Relaxed surfaces of CoNi2 (P63/mmc)

Miller indices refer to the conventional cell with roughly a = 2.5 Å, c = 12.2 Å. A slab's termination, or an adsorbate's site, needn't be the most stable one. Unless it was free, the lattice is the bulk crystal's, which may come from another functional.

A (0001) slab (2 Co and 4 Ni atoms, net moment 6.3 μB), relaxed in RPBE:
6
Lattice="2.5096 0 0 -1.2548 2.1733 0 0 0 24.2594" pbc="T T F"
Ni 1.255 0.724 7.035
Co 0 0 9.044
Ni 1.255 0.724 11.085
Ni 0 1.449 13.175
Co 0 0 15.215
Ni 0 1.449 17.224

A (0001) slab with O added as an adsorbate (14 Co, 28 Ni and 1 O atoms, net moment 44.3 μB), relaxed in RPBE with the first 21 atoms held:
43
Lattice="-1.2548 6.52 0 -6.2739 2.1733 0 0 0 24.2594" pbc="T T F"
Ni -1.255 0.724 5.785
Ni -5.019 2.898 5.785
Ni -2.51 2.898 5.785
Ni -6.274 5.071 5.785
Ni -3.764 5.071 5.785
Ni -1.255 5.071 5.785
Ni -5.019 7.244 5.785
Co 0 0 7.794
Co -3.764 2.173 7.794
Co -1.255 2.173 7.794
Co -5.019 4.347 7.794
Co -2.51 4.347 7.794
Co -6.274 6.52 7.794
Co -3.764 6.52 7.794
Ni -1.255 0.724 9.835
Ni -5.019 2.898 9.835
Ni -2.51 2.898 9.835
Ni -6.274 5.071 9.835
Ni -3.764 5.071 9.835
Ni -1.255 5.071 9.835
Ni -5.019 7.244 9.835
Ni -2.511 1.45 11.929
Ni -6.275 3.625 11.919
Ni -3.763 3.623 11.929
Ni -1.255 3.621 11.929
Ni -5.019 5.796 11.932
Ni -2.512 5.793 11.919
Ni -6.271 7.968 11.919
Co 0 0 13.912
Co -3.775 2.165 13.974
Co -1.243 2.168 13.974
Co -5.038 4.337 13.974
Co -2.511 4.36 13.974
Co -6.272 6.541 13.974
Co -3.747 6.508 13.974
Ni -2.545 1.459 15.952
Ni -3.738 3.648 15.952
Ni -1.246 3.587 15.952
Ni -5.019 5.796 15.957
Ni -6.281 3.653 16.061
Ni -2.533 5.774 16.061
Ni -6.244 7.96 16.061
O 0 0 17.193

A (0001) slab with O added as an adsorbate (14 Co, 28 Ni and 1 O atoms, net moment 44.2 μB), relaxed in RPBE with the first 21 atoms held:
43
Lattice="-1.2548 6.52 0 -6.2739 2.1733 0 0 0 24.2594" pbc="T T F"
Ni -1.255 0.724 5.785
Ni -5.019 2.898 5.785
Ni -2.51 2.898 5.785
Ni -6.274 5.071 5.785
Ni -3.764 5.071 5.785
Ni -1.255 5.071 5.785
Ni -5.019 7.244 5.785
Co 0 0 7.794
Co -3.764 2.173 7.794
Co -1.255 2.173 7.794
Co -5.019 4.347 7.794
Co -2.51 4.347 7.794
Co -6.274 6.52 7.794
Co -3.764 6.52 7.794
Ni -1.255 0.724 9.835
Ni -5.019 2.898 9.835
Ni -2.51 2.898 9.835
Ni -6.274 5.071 9.835
Ni -3.764 5.071 9.835
Ni -1.255 5.071 9.835
Ni -5.019 7.244 9.835
Ni -2.511 1.449 11.926
Ni -6.273 3.623 11.926
Ni -3.764 3.622 11.917
Ni -1.256 3.619 11.922
Ni -5.016 5.796 11.922
Ni -2.509 5.794 11.926
Ni -6.276 7.971 11.922
Co -0.005 0.002 13.965
Co -3.753 2.175 13.96
Co -1.254 2.168 13.965
Co -5.023 4.336 13.96
Co -2.517 4.355 13.96
Co -6.274 6.52 13.953
Co -3.76 6.523 13.965
Ni -3.764 3.622 15.944
Ni -1.262 3.666 15.945
Ni -5.053 5.767 15.945
Ni -6.232 7.954 15.945
Ni -2.526 1.449 16.063
Ni -6.266 3.636 16.063
Ni -2.501 5.782 16.063
O -1.255 0.724 17.222
